Relaxed surfaces of Bi2Se3 (Pnma)

Miller indices refer to the conventional cell with roughly a = 11.8 Å, b = 4.1 Å, c = 11.6 Å. A slab's termination, or an adsorbate's site, needn't be the most stable one. Unless it was free, the lattice is the bulk crystal's, which may come from another functional.

A (100) slab (8 Bi and 12 Se atoms), relaxed in r2SCAN+rVV10:
20
Lattice="4.1205 0 0 0 11.5413 0 0 0 25.6114" pbc="T T F"
Se 3.09 7.951 7.117
Bi 1.03 6.278 8.037
Se 1.03 11.026 8.113
Se 3.09 4.14 9.166
Bi 3.09 9.714 9.403
Bi 1.03 1.971 10.075
Se 1.03 7.319 10.49
Se 3.09 0.537 11.336
Bi 3.09 5.304 11.642
Se 1.03 3.467 12.431
Se 3.09 9.237 13.181
Bi 1.03 11.075 13.97
Se 1.03 6.308 14.275
Se 3.09 1.548 15.121
Bi 3.09 7.742 15.536
Bi 1.03 3.943 16.208
Se 1.03 9.91 16.445
Se 3.09 5.255 17.498
Bi 3.09 0.508 17.574
Se 1.03 2.181 18.495

A (101) slab (16 Bi and 24 Se atoms), relaxed in r2SCAN+rVV10:
40
Lattice="4.1205 0 0 0 16.6229 0 0 0 32.2755" pbc="T T F"
Se 1.03 11.625 8.469
Se 3.09 15.864 8.582
Se 3.09 2.957 9.043
Bi 1.03 4.715 9.5
Bi 3.09 13.066 9.651
Bi 1.03 0.177 10.252
Se 3.09 7.151 10.385
Bi 1.03 9.399 10.889
Se 1.03 14.429 11.595
Se 3.09 11.101 11.869
Se 1.03 4.303 12.168
Se 3.09 0.94 12.681
Bi 3.09 6.202 12.943
Se 1.03 8.364 13.485
Bi 3.09 15.061 13.719
Bi 3.09 10.42 14.72
Se 1.03 12.329 14.659
Bi 1.03 1.892 14.873
Se 1.03 4.884 15.467
Se 1.03 15.766 15.577
Se 3.09 7.677 16.699
Se 3.09 1.936 16.808
Bi 3.09 4.928 17.403
Se 3.09 11.113 17.617
Bi 1.03 13.023 17.556
Bi 1.03 8.382 18.556
Se 3.09 15.079 18.791
Bi 1.03 0.617 19.332
Se 1.03 5.88 19.594
Se 3.09 2.516 20.108
Se 1.03 12.341 20.407
Se 3.09 9.014 20.681
Bi 3.09 14.043 21.386
Se 1.03 16.291 21.891
Bi 3.09 6.642 22.024
Bi 1.03 10.376 22.624
Bi 3.09 2.105 22.775
Se 1.03 3.863 23.232
Se 1.03 7.579 23.693
Se 3.09 11.817 23.807

A (011) slab (24 Bi and 36 Se atoms), relaxed in r2SCAN+rVV10:
60
Lattice="12.2548 0 0 0 11.9633 0 0 0 25.1942" pbc="T T F"
Se 8.935 0.834 7.09
Se 2.808 5.147 7.09
Se 3.844 1.423 7.606
Se 9.972 4.559 7.606
Bi 3.751 7.56 7.815
Bi 9.878 10.385 7.815
Se 0.445 2.523 8.354
Se 6.572 3.459 8.354
Bi 6.491 0.691 8.581
Bi 0.363 5.29 8.581
Se 1.422 8.381 8.861
Se 7.55 9.564 8.861
Bi 2.183 0 9.129
Bi 8.31 5.982 9.129
Bi 10.257 2.135 9.476
Bi 4.13 3.847 9.476
Se 4.955 6.556 10.002
Se 11.083 11.389 10.002
Se 10.41 7.558 10.076
Se 4.282 10.387 10.076
Se 7.641 0.703 11.231
Se 1.513 5.278 11.231
Se 2.495 1.492 11.374
Se 8.623 4.489 11.374
Bi 2.471 7.868 11.472
Bi 8.598 10.077 11.472
Se 11.28 2.576 12.257
Se 5.152 3.406 12.257
Bi 10.991 6.199 12.351
Bi 4.864 11.746 12.351
Bi 0.463 0.217 12.843
Bi 6.591 5.765 12.843
Se 0.175 8.558 12.937
Se 6.302 9.387 12.937
Bi 8.984 1.887 13.722
Bi 2.857 4.095 13.722
Se 8.959 7.474 13.82
Se 2.832 10.471 13.82
Se 3.814 6.685 13.963
Se 9.942 11.26 13.963
Se 1.045 1.576 15.119
Se 7.172 4.405 15.119
Se 6.499 0.574 15.192
Se 0.372 5.407 15.192
Bi 1.197 8.116 15.719
Bi 7.325 9.829 15.719
Bi 3.144 0 16.065
Bi 9.272 5.981 16.065
Se 10.033 2.399 16.333
Se 3.905 3.582 16.333
Bi 4.964 6.673 16.613
Bi 11.091 11.272 16.613
Se 11.01 8.505 16.84
Se 4.883 9.44 16.84
Bi 7.704 1.578 17.38
Bi 1.577 4.403 17.38
Se 7.61 7.404 17.588
Se 1.483 10.541 17.588
Se 2.52 6.816 18.104
Se 8.647 11.129 18.104

A (113) slab (32 Bi and 48 Se atoms), relaxed in r2SCAN+rVV10 with the first 30 atoms held:
80
Lattice="12.6531 0 0 -4.0256 16.4257 0 0 0 25.7542" pbc="T T F"
Se -1.467 13.25 10.896
Se 2.043 11.699 11.087
Se 3.241 2.638 11.546
Bi -0.884 15.9 11.6
Bi 8.797 2.141 11.671
Se 6.872 4.176 11.768
Bi 3.72 5.697 11.784
Se 3.738 8.54 12.016
Se 6.212 15.781 12.098
Se 6.519 0.515 12.202
Bi 3.854 14.436 12.304
Bi 8.033 13.285 12.417
Se 9.394 10.781 12.519
Se 5.675 11.941 12.622
Se -0.478 2.756 12.705
Bi -0.46 5.598 12.937
Se 9.041 7.119 12.952
Bi 7.116 9.154 13.049
Bi 0.119 11.822 13.12
Se 0.019 8.658 13.175
Se -2.809 16.022 13.634
Se 0.701 14.471 13.824
Bi 1.799 2.246 14.338
Se 1.899 5.41 14.284
Bi 7.455 4.914 14.409
Se 5.53 6.948 14.506
Bi 2.378 8.469 14.521
Se 8.896 2.127 14.836
Se 2.397 11.312 14.753
Se 5.177 3.287 14.939
Se -1.776 13.73 7.044
Bi -1.755 16.337 7.535
Se 2.781 3.165 7.775
Bi 2.872 6.291 8.067
Se 3.207 9.006 8.243
Se -0.386 10.545 8.17
Bi 0.231 13.058 8.749
Se 0.59 16.312 8.809
Se 8.532 1.533 9.064
Bi 4.903 2.666 9.326
Bi 6.015 15.637 9.329
Se 5.137 5.748 9.369
Se 7.488 12.938 9.383
Se -1.922 7.985 9.607
Se 3.81 14.105 9.551
Bi 9.461 10.362 9.74
Se 0.787 0.016 9.891
Se 7.006 9.105 9.936
Bi 5.371 11.397 9.928
Bi 1.243 9.289 10.058
Bi 0.853 2.844 10.16
Se 1.361 5.925 10.362
Bi 8.7 6.347 10.354
Se 10.508 4.411 10.571
Bi 6.335 0.738 15.241
Se 8.05 13.429 15.259
Bi 6.929 15.937 15.309
Se 10.887 5.565 15.416
Bi -1.614 8.627 15.41
Se 4.431 14.703 15.385
Se 7.763 9.676 15.806
Se -1.323 11.439 15.935
Bi 5.744 11.56 16.037
Bi -0.998 14.691 15.953
Se 3.628 0.813 16.42
Se 0.22 2.408 16.525
Bi 0.658 5.215 16.722
Se 0.489 8.174 17.001
Bi 5.806 7.59 17.117
Se 4.006 9.542 17.077
Bi 1.07 11.349 17.153
Bi 9.292 2.509 17.455
Se 7.585 4.909 17.565
Se 1.148 14.018 17.609
Bi 5.193 3.647 17.667
Se 3.677 5.886 17.818
Se 7.095 1.107 18.045
Se 6.734 16.322 18.011
Bi 4.478 14.721 18.109
Se 5.996 12.497 18.512

A (212) slab (32 Bi and 48 Se atoms), relaxed in r2SCAN+rVV10 with the first 26 atoms held:
80
Lattice="14.1815 0 0 4.789 13.715 0 0 0 27.8424" pbc="T T F"
Se 11.637 2.79 11.837
Se 15.832 12.662 12.099
Bi 8.385 13.191 12.104
Se 0.558 0.009 12.818
Bi 12.794 13.196 12.814
Se 4.754 9.882 13.08
Bi 6.037 3.614 13.52
Se 14.189 7.41 13.614
Se 8.295 10.828 13.608
Se 3.349 2.678 13.697
Se 8.846 4.932 13.656
Bi 11.884 5.82 13.738
Bi 11.931 0.813 13.872
Bi 16.247 10.219 13.971
Bi 2.112 5.212 14.104
Se 10.647 8.353 14.146
Se 5.701 0.204 14.235
Se 13.989 3.622 14.229
Se 5.15 6.1 14.187
Bi 7.959 7.418 14.323
Se 9.243 1.15 14.762
Se 13.438 11.022 15.024
Bi 5.991 11.551 15.029
Bi 10.4 11.556 15.739
Se 17.134 12.084 15.743
Se 16.541 8.242 16.005
Se 9.567 13.136 7.122
Se 8.29 5.571 7.835
Se 13.664 8.107 7.833
Se 8.431 0.081 7.957
Bi 10.973 7.038 7.97
Bi 16.739 9.082 8.022
Se 4.938 10.335 8.178
Se 15.597 11.534 8.206
Bi 7.144 13.37 8.174
Se 4.54 6.52 8.291
Se 9.881 9.395 8.328
Bi 6.827 8.075 8.38
Bi 13.025 10.775 8.486
Bi 6.13 0.839 9.03
Se 13.421 0.512 9.161
Se 2.967 1.613 9.896
Bi 10.494 0.815 10.072
Se 7.248 11.466 10.203
Bi 8.249 5.136 10.489
Se 11.128 6.562 10.667
Se 16.536 8.918 10.731
Se 10.672 12.392 10.742
Se 5.652 4.138 10.794
Bi 14.225 7.404 10.785
Bi 4.534 11.766 10.822
Bi 14.507 2.091 11.031
Bi 4.244 6.606 10.964
Se 7.357 7.708 11.078
Se 1.978 5.074 11.185
Se 13.033 9.987 11.205
Se 8.118 1.772 11.334
Bi 10.329 9.194 11.28
Bi 9.439 4.224 16.342
Bi 3.386 2.035 16.415
Se 11.756 5.839 16.454
Se 5.896 9.256 16.505
Se 6.446 3.301 16.612
Se 0.902 1.033 16.768
Bi 13.745 8.921 16.832
Bi 13.758 3.412 16.944
Bi 5.422 5.713 16.897
Bi 14.289 12.925 16.869
Se 11.454 2.06 16.971
Se 2.665 4.587 17.014
Se 8.18 6.753 16.978
Se 8.146 12.484 16.982
Se 11.66 13.315 17.724
Bi 3.642 10.242 17.831
Se 10.939 9.424 17.913
Se 14.764 10.544 18.684
Bi 7.673 10.558 18.849
Se 5.324 11.626 19.553
Bi 11.576 11.331 19.658
Se 9.181 11.879 20.685

A (112) slab (32 Bi and 48 Se atoms), relaxed in r2SCAN+rVV10 with the first 34 atoms held:
80
Lattice="12.6531 0 0 -2.6837 13.9253 0 0 0 27.8372" pbc="T T F"
Se 10.383 1.993 11.559
Se 10.736 5.669 11.854
Bi 0.457 10.868 11.96
Se 1.361 3.458 12.08
Bi 8.458 3.97 12.055
Se 7.017 6.786 12.184
Bi 9.375 8.144 12.247
Bi 5.196 9.295 12.362
Se 7.554 10.654 12.425
Se 3.241 0.056 12.529
Bi 1.461 6.571 12.649
Bi 6.113 13.47 12.554
Se 3.835 11.771 12.754
Se 6.872 1.521 13.049
Bi 3.72 3.009 13.363
Se 9.491 13.869 13.688
Se 2.043 9.031 13.859
Se -1.467 10.589 13.978
Se 3.738 5.75 14.149
Bi -0.46 2.685 14.474
Se 9.041 4.173 14.788
Se 9.394 7.848 15.083
Bi -0.884 13.048 15.189
Se 0.019 5.638 15.309
Bi 7.116 6.15 15.283
Se 5.675 8.966 15.413
Bi 8.033 10.324 15.476
Bi 3.854 11.475 15.591
Se 6.212 12.834 15.654
Bi 7.455 1.724 15.783
Se 1.899 2.236 15.758
Bi 0.119 8.751 15.878
Se 5.177 0.026 15.983
Se 5.53 3.701 16.278
Se -0.438 9.449 7.143
Se 1.11 6.09 7.72
Bi -0.445 11.923 8.075
Se -0.562 3.374 8.587
Se 9.021 13.63 8.589
Bi 1.623 8.504 8.706
Se 2.666 1.253 8.864
Bi 9.936 1.679 8.906
Se 8.372 4.575 8.984
Bi 10.892 5.752 9.048
Se 8.899 8.468 9.211
Se 1.906 11.769 9.348
Bi 6.765 6.921 9.432
Bi 2.486 4.263 9.6
Se 5.179 9.502 9.592
Bi 7.449 11.18 9.647
Se 5.477 13.217 9.918
Bi 4.814 0.604 10.347
Se -1.827 11.588 10.483
Se 3.342 6.796 10.697
Se -0.156 8.399 10.816
Se 5.019 3.522 10.916
Bi 0.76 0.428 10.961
Se 10.894 2.172 16.922
Bi 2.5 5.266 16.877
Se 0.732 11.22 17.021
Se 9.888 12.824 17.141
Se 2.404 8.031 17.354
Bi 11.099 5.09 17.49
Se 7.753 6.402 17.919
Bi 0.774 1.431 18.237
Bi 5.78 8.439 18.191
Se 8.051 10.117 18.246
Bi 6.464 12.698 18.406
Se -1.33 7.851 18.489
Se 4.33 11.151 18.626
Bi 2.338 13.868 18.789
Se 7.541 1.119 18.853
Bi 5.977 4.015 18.931
Se 0.594 4.441 18.973
Bi -1.047 11.115 19.132
Se 4.208 5.99 19.248
Se 3.823 2.32 19.25
Bi 1.021 7.696 19.763
Se -0.534 13.529 20.117
Se 1.014 10.171 20.694

A (013) slab (32 Bi and 48 Se atoms), relaxed in r2SCAN+rVV10 with the first 40 atoms held:
80
Lattice="11.9633 0 0 0 16.9118 0 0 0 24.2291" pbc="T T F"
Bi 6.157 8.442 10.042
Bi 11.788 16.898 10.042
Bi 4.126 2.535 10.331
Se 5.343 5.392 10.289
Se 2.585 8.235 10.264
Bi 1.855 10.991 10.331
Se 0.639 13.848 10.289
Se 3.397 16.69 10.264
Se 10.462 2.42 10.453
Se 7.483 10.876 10.453
Se 1.502 4.763 10.964
Se 4.48 13.219 10.964
Se 6.621 1.791 11.128
Bi 7.837 4.648 11.086
Se 11.324 10.247 11.128
Bi 10.108 13.104 11.086
Se 8.567 7.404 11.153
Se 9.378 15.86 11.153
Bi 0.176 7.197 11.375
Bi 5.806 15.653 11.375
Bi 11.788 2.998 12.854
Bi 6.157 11.454 12.854
Se 3.397 2.791 13.076
Bi 4.126 5.547 13.143
Se 5.343 8.404 13.101
Se 2.585 11.246 13.076
Bi 1.855 14.003 13.143
Se 0.639 16.86 13.101
Se 10.462 5.432 13.265
Se 7.483 13.888 13.265
Se 1.502 7.774 13.776
Se 4.48 16.23 13.776
Se 6.621 4.803 13.94
Bi 7.837 7.66 13.898
Se 11.324 13.258 13.94
Bi 10.108 16.116 13.898
Se 9.378 1.96 13.965
Se 8.567 10.416 13.965
Bi 5.806 1.753 14.187
Bi 0.176 10.209 14.187
Se 2.715 5.333 7.323
Se 3.267 13.789 7.323
Se 5.415 2.364 7.547
Se 0.567 10.82 7.547
Bi 6.088 5.334 7.621
Bi 1.875 7.903 7.635
Se 7.125 7.908 7.6
Bi 11.857 13.79 7.621
Bi 4.107 16.359 7.635
Se 10.82 16.364 7.6
Se 11.309 7.228 8.291
Se 6.636 15.684 8.291
Se 8.528 4.371 8.423
Se 9.417 12.827 8.423
Se 1.727 1.799 8.462
Bi 0.502 4.124 8.524
Se 4.255 10.255 8.462
Bi 5.48 12.58 8.524
Bi 7.679 1.416 8.603
Bi 10.266 9.872 8.603
Bi 1.697 0.323 15.626
Bi 4.285 8.779 15.626
Bi 11.461 6.071 15.705
Bi 6.484 14.527 15.705
Se 3.436 5.824 15.806
Se 10.236 8.396 15.767
Se 2.546 14.28 15.806
Se 7.709 16.852 15.767
Se 0.655 2.967 15.938
Se 5.327 11.423 15.938
Se 4.838 2.287 16.63
Bi 10.088 2.292 16.594
Bi 5.875 4.861 16.608
Se 1.143 10.743 16.63
Bi 7.857 10.748 16.594
Bi 0.107 13.316 16.608
Se 6.549 7.83 16.682
Se 11.396 16.286 16.682
Se 9.249 4.862 16.906
Se 8.696 13.318 16.906

A (111) slab (24 Bi and 36 Se atoms), relaxed in r2SCAN+rVV10 with the first 24 atoms held:
60
Lattice="12.2548 0 0 1.3855 12.577 0 0 0 25.0648" pbc="T T F"
Se 10.407 4.959 10.423
Se 5.149 4.043 10.452
Se 1.564 2.547 10.921
Se 8.56 1.631 10.95
Bi 1.844 9.656 11.033
Se 4.28 7.792 11.342
Se 12.667 12.105 11.29
Se 5.155 0.301 11.54
Se 11.276 8.517 11.904
Bi 2.591 4.807 12.04
Bi 10.996 2.958 12.295
Bi 10.249 11.003 12.324
Bi 8.718 6.967 12.74
Bi 6.586 2.435 12.77
Bi 2.736 0.586 13.025
Se 7.691 9.453 13.161
Se 12.428 5.092 13.524
Se 2.433 10.177 13.723
Se 6.3 5.864 13.775
Bi 4.869 8.314 14.032
Se 3.764 2.846 14.143
Se 9.022 3.762 14.114
Se 7.175 0.434 14.642
Se 0.178 1.35 14.613
Se 2.848 3.763 7.17
Se 10.032 2.597 7.346
Se 0.605 0.894 7.615
Bi 3.185 10.831 7.559
Se 6.497 1.55 7.693
Se 5.155 8.737 7.669
Se 12.982 9.819 8.072
Bi 12.573 3.591 8.584
Bi 3.903 5.779 8.585
Bi 11.885 12.462 8.592
Bi 8.099 3.446 8.955
Bi 4.306 1.779 9.147
Bi 10.197 8.255 9.383
Se 9.223 10.71 9.48
Se 1.513 6.207 9.821
Se 7.754 7.105 10.031
Bi 6.14 9.45 10.043
Se 3.815 11.397 10.123
Se 2.898 6.573 14.941
Bi 12.827 8.52 15.021
Se 11.213 10.865 15.034
Se 5.2 11.762 15.244
Se 9.745 7.26 15.585
Bi 8.771 9.715 15.681
Bi 1.021 3.613 15.918
Bi 9.484 1.947 16.109
Bi 5.01 1.801 16.48
Bi 7.082 5.508 16.473
Bi 2.81 12.19 16.48
Se 5.985 8.151 16.993
Se 11.086 3.843 17.372
Se 4.722 4.499 17.449
Se 1.558 9.233 17.396
Bi 3.527 7.138 17.506
Se 7.55 2.796 17.719
Se 2.479 1.63 17.895

A (210) slab (32 Bi and 48 Se atoms), relaxed in r2SCAN+rVV10 with the first 32 atoms held:
80
Lattice="11.5413 0 0 0 14.5271 0 0 0 28.0403" pbc="T T F"
Bi 1.973 2.149 11.575
Bi 3.797 9.412 11.575
Se 9.264 5.97 11.705
Se 8.048 13.234 11.705
Se 7.306 2.53 11.838
Se 10.006 9.794 11.838
Se 4.235 0.309 12.809
Se 1.536 7.573 12.809
Se 3.494 4.133 12.942
Se 2.277 11.396 12.942
Bi 9.568 0.691 13.072
Bi 7.744 7.954 13.072
Bi 11.096 5.402 13.816
Bi 6.216 12.666 13.816
Se 0.613 2.072 14.024
Se 6.383 5.694 14.017
Se 5.158 9.335 14.024
Se 10.929 12.957 14.017
Bi 5.326 2.363 14.224
Bi 0.445 9.627 14.224
Bi 3.797 7.075 14.968
Bi 1.973 14.338 14.968
Se 9.264 3.633 15.099
Se 8.048 10.896 15.099
Se 7.306 0.193 15.231
Se 10.006 7.456 15.231
Se 1.536 5.235 16.203
Se 4.235 12.499 16.203
Se 3.494 1.795 16.335
Se 2.277 9.059 16.335
Bi 7.744 5.617 16.465
Bi 9.568 12.88 16.465
Se 10.973 2.919 7.246
Se 6.339 10.183 7.246
Bi 10.643 0.136 8.092
Bi 6.669 7.4 8.092
Se 7.128 4.586 8.242
Se 10.184 11.849 8.242
Se 8.018 0.994 8.26
Bi 2.083 4.297 8.343
Se 9.294 8.258 8.26
Bi 3.687 11.561 8.343
Se 3.636 6.457 9.138
Se 2.135 13.72 9.138
Se 3.992 2.581 9.28
Bi 9.279 3.276 9.334
Se 1.778 9.844 9.28
Bi 8.033 10.54 9.334
Bi 6.307 0.44 10.492
Bi 5.294 4.719 10.549
Bi 11.005 7.703 10.492
Bi 0.477 11.982 10.549
Se 0.612 4.412 10.593
Se 5.159 11.675 10.593
Se 11.085 0.577 10.745
Se 6.227 7.84 10.745
Se 5.314 7.189 17.296
Se 0.456 14.452 17.296
Se 6.382 3.354 17.448
Se 10.93 10.617 17.448
Bi 5.234 0.062 17.549
Bi 11.065 3.047 17.491
Bi 0.536 7.326 17.549
Bi 6.247 10.31 17.491
Bi 3.509 4.489 18.707
Bi 2.262 11.753 18.707
Se 9.763 5.185 18.76
Se 7.549 12.448 18.76
Se 9.406 1.309 18.902
Se 7.905 8.572 18.902
Bi 7.854 3.468 19.697
Bi 9.458 10.732 19.697
Se 1.357 3.18 19.798
Se 2.248 6.771 19.78
Se 4.413 10.443 19.798
Se 3.523 14.035 19.78
Bi 0.898 0.366 19.949
Bi 4.872 7.629 19.949
Se 5.203 4.846 20.794
Se 0.568 12.11 20.794

A (311) slab (32 Bi and 48 Se atoms), relaxed in r2SCAN+rVV10 with the first 34 atoms held:
80
Lattice="12.2548 0 0 4.1564 16.6929 0 0 0 27.7993" pbc="T T F"
Se 2.949 9.38 11.547
Se 6.534 10.929 11.788
Se 2.433 3.704 11.872
Bi 0.459 1.72 12.01
Se 11.793 11.763 12.167
Se 15.199 13.217 12.226
Se 9.891 0.313 12.287
Bi 11.489 15.246 12.352
Bi 4.122 6.691 12.566
Se 9.071 13.799 12.792
Bi 12.381 9.141 12.961
Bi 7.972 8.461 13.155
Se 11.282 3.803 13.323
Bi 3.977 10.912 13.549
Se 6.306 0.596 13.829
Bi 8.864 2.357 13.764
Se 5.155 4.385 13.89
Se 8.56 5.839 13.949
Bi 7.64 15.882 14.106
Se 5.665 13.898 14.244
Se 13.819 6.673 14.328
Se 5.149 8.222 14.569
Se 1.048 0.998 14.653
Bi 15.485 15.706 14.791
Se 10.407 9.057 14.948
Se 13.813 10.511 15.007
Bi 10.104 12.539 15.133
Se 12.662 14.3 15.068
Bi 2.736 3.984 15.348
Se 7.686 11.093 15.573
Bi 10.996 6.434 15.742
Bi 6.586 5.755 15.936
Se 9.897 1.097 16.105
Bi 2.591 8.205 16.33
Se 7.89 2.827 7.191
Se 7.947 9.644 8.139
Se 11.954 10.219 8.515
Se 4.261 2.414 8.615
Se 4.211 11.963 8.709
Bi 6.191 4.317 8.769
Bi 1.936 4.601 9.34
Se 3.937 6.316 9.277
Bi 8.699 1.538 9.371
Se 11.323 2.917 9.51
Bi 5.735 9.428 9.599
Bi 9.741 10.704 9.925
Se 10.545 16.308 9.999
Bi 13.825 11.429 10.16
Se 12.65 6.55 10.452
Bi 5.261 13.217 10.775
Bi 10.489 5.047 10.934
Se 7.506 3.314 11.07
Bi 4.771 1.624 11.155
Se 6.548 7.144 11.175
Se 9.969 8.349 11.273
Se 6.912 16.406 11.466
Bi 11.665 16.438 16.511
Se 3.796 1.638 16.612
Se 7.166 3.166 16.717
Se 9.09 14.599 16.707
Se 4.102 11.318 16.946
Bi 6.062 13.097 16.937
Se 12.416 3.784 17.212
Bi 14.077 13.174 17.327
Se 3.822 5.46 17.447
Se 3.761 15.079 17.498
Se 8.967 6.648 17.664
Se 12.507 7.667 17.844
Bi 8.766 10.073 17.882
Se 11.17 11.454 17.938
Bi 1.521 1.533 18.117
Bi 5.16 3.375 18.74
Se 12.483 15.027 18.889
Bi 9.16 4.254 18.953
Bi 10.006 13.578 19.073
Bi 13.185 5.301 19.354
Se 7.565 11.873 19.401
Se 2.535 2.754 20.211
Se 6.943 4.756 20.356
Se 10.97 5.177 20.8

A (113) slab (32 Bi and 48 Se atoms), relaxed in r2SCAN+rVV10 with the first 27 atoms held:
80
Lattice="12.6531 0 0 -4.0256 16.4257 0 0 0 25.3272" pbc="T T F"
Bi 0.882 2.826 10.806
Se 10.383 4.347 10.821
Bi 8.458 6.382 10.919
Se 1.361 5.886 11.044
Bi 1.461 9.05 10.99
Se -1.467 13.25 11.503
Se 2.043 11.699 11.693
Se 3.241 2.638 12.153
Bi -0.884 15.9 12.207
Bi 8.797 2.141 12.278
Se 6.872 4.176 12.375
Bi 3.72 5.697 12.39
Se 3.738 8.54 12.622
Se 6.212 15.781 12.705
Se 6.519 0.515 12.808
Bi 3.854 14.436 12.91
Bi 8.033 13.285 13.024
Se 9.394 10.781 13.126
Se 5.675 11.941 13.229
Se -0.478 2.756 13.311
Bi -0.46 5.598 13.543
Se 9.041 7.119 13.559
Bi 7.116 9.154 13.656
Bi 0.119 11.822 13.727
Se 0.019 8.658 13.781
Se -2.809 16.022 14.24
Se 0.701 14.471 14.431
Se 8.855 9.937 7.31
Se 5.34 11.43 7.416
Se 11.507 1.023 7.609
Se -0.294 5.225 7.602
Bi 10.638 7.544 7.709
Se 8.414 6.033 7.82
Se -1.985 13.633 7.759
Bi 6.397 8.984 7.884
Bi 10.173 3.651 8.201
Bi -2.059 16.287 8.193
Se 2.703 3.042 8.32
Bi 2.564 6.055 8.556
Se 2.947 8.802 8.74
Se -0.394 10.435 8.935
Bi 0.165 13.021 9.305
Se 0.405 16.242 9.442
Se 8.218 1.562 9.628
Bi 6.261 16.112 9.587
Bi 4.815 2.591 9.865
Se 4.983 5.679 9.946
Se 3.925 14.33 9.949
Bi 9.505 10.577 9.993
Bi 5.138 11.855 10.032
Se 7.587 13.056 10.175
Se 10.696 7.96 10.414
Se 6.98 9.154 10.529
Se -3.266 16.415 10.679
Bi 7.379 4.779 14.964
Se 1.871 5.375 15.032
Se 5.472 6.91 15.165
Bi 1.925 2.03 15.254
Bi 2.473 8.535 15.406
Se 2.386 11.353 15.401
Bi 6.601 16.212 15.43
Se 8.852 2.162 15.49
Bi 6.361 0.962 15.586
Se 5.166 3.365 15.658
Se 4.331 14.761 15.884
Se 10.748 5.564 15.959
Bi -1.602 8.672 15.963
Bi 5.638 12.214 16.015
Se 7.908 13.65 16.015
Se 7.731 9.92 16.268
Se -1.351 11.435 16.56
Bi -0.997 14.693 16.583
Se 3.615 0.797 17.148
Se 0 2.272 17.113
Bi 0.337 4.992 17.283
Bi 6.238 8 17.49
Se 0.505 8.171 17.556
Se 4.068 9.365 17.81
Bi 1.014 11.434 17.815
Se 1.018 14.048 18.292

A (012) slab (32 Bi and 48 Se atoms), relaxed in r2SCAN+rVV10 with the first 32 atoms held:
80
Lattice="11.9633 0 0 0 14.1815 0 0 0 28.5856" pbc="T T F"
Se 5.343 3.138 11.724
Se 6.621 13.623 11.832
Bi 6.157 6.176 12.086
Se 1.502 2.387 12.26
Se 2.585 5.929 12.263
Bi 7.837 2.251 12.358
Bi 1.855 8.617 12.875
Se 8.567 4.939 12.97
Se 7.483 8.481 12.972
Bi 0.176 4.692 13.146
Se 0.639 11.426 13.4
Se 11.324 7.73 13.508
Bi 11.788 0.282 13.763
Se 3.397 0.035 13.939
Se 4.48 10.675 13.937
Bi 10.108 10.539 14.034
Se 10.462 2.587 14.649
Bi 4.126 2.724 14.551
Se 9.378 13.227 14.646
Bi 5.806 12.98 14.823
Se 5.343 5.533 15.077
Se 6.621 1.836 15.185
Bi 6.157 8.57 15.44
Se 1.502 4.782 15.613
Se 2.585 8.323 15.616
Bi 7.837 4.645 15.711
Bi 1.855 11.012 16.228
Se 8.567 7.333 16.323
Se 7.483 10.875 16.325
Bi 0.176 7.086 16.499
Se 0.639 13.821 16.754
Se 11.324 10.124 16.862
Se 3.408 9.336 7.134
Se 4.423 5.762 7.376
Bi 4.154 11.754 7.922
Bi 5.592 8.022 8.137
Se 5.305 0.7 8.397
Se 6.687 11.142 8.569
Se 2.608 3.405 8.898
Bi 5.801 3.787 8.963
Se 1.559 14.048 9.126
Bi 7.631 13.955 9.327
Bi 1.991 5.962 9.525
Se 8.472 2.495 9.669
Se 7.445 6.006 9.708
Bi 0.282 2.119 9.842
Se 0.647 8.996 10.036
Se 11.364 5.282 10.144
Se 3.445 11.696 10.62
Se 4.489 8.274 10.656
Bi 11.938 11.884 10.694
Bi 3.917 0.264 10.931
Bi 10.349 7.864 10.894
Se 10.504 0.141 11.348
Se 9.43 10.747 11.283
Bi 5.928 10.543 11.432
Bi 11.91 2.72 17.153
Se 4.522 13.121 17.238
Se 3.448 2.515 17.303
Bi 4.367 5.399 17.692
Bi 9.898 12.998 17.655
Bi 5.956 1.379 17.892
Se 10.47 4.988 17.929
Se 9.426 1.566 17.965
Se 5.382 7.981 18.442
Se 6.629 4.267 18.549
Bi 6.263 11.143 18.744
Se 1.464 7.257 18.878
Se 2.491 10.768 18.917
Bi 7.973 7.3 19.06
Bi 1.649 13.489 19.259
Se 7.541 13.396 19.459
Bi 11.782 9.475 19.623
Se 8.59 9.857 19.687
Se 0.705 2.121 20.017
Se 11.287 12.562 20.189
Bi 11.574 5.241 20.449
Bi 10.136 1.508 20.664
Se 10.405 7.5 21.21
Se 9.39 3.926 21.452
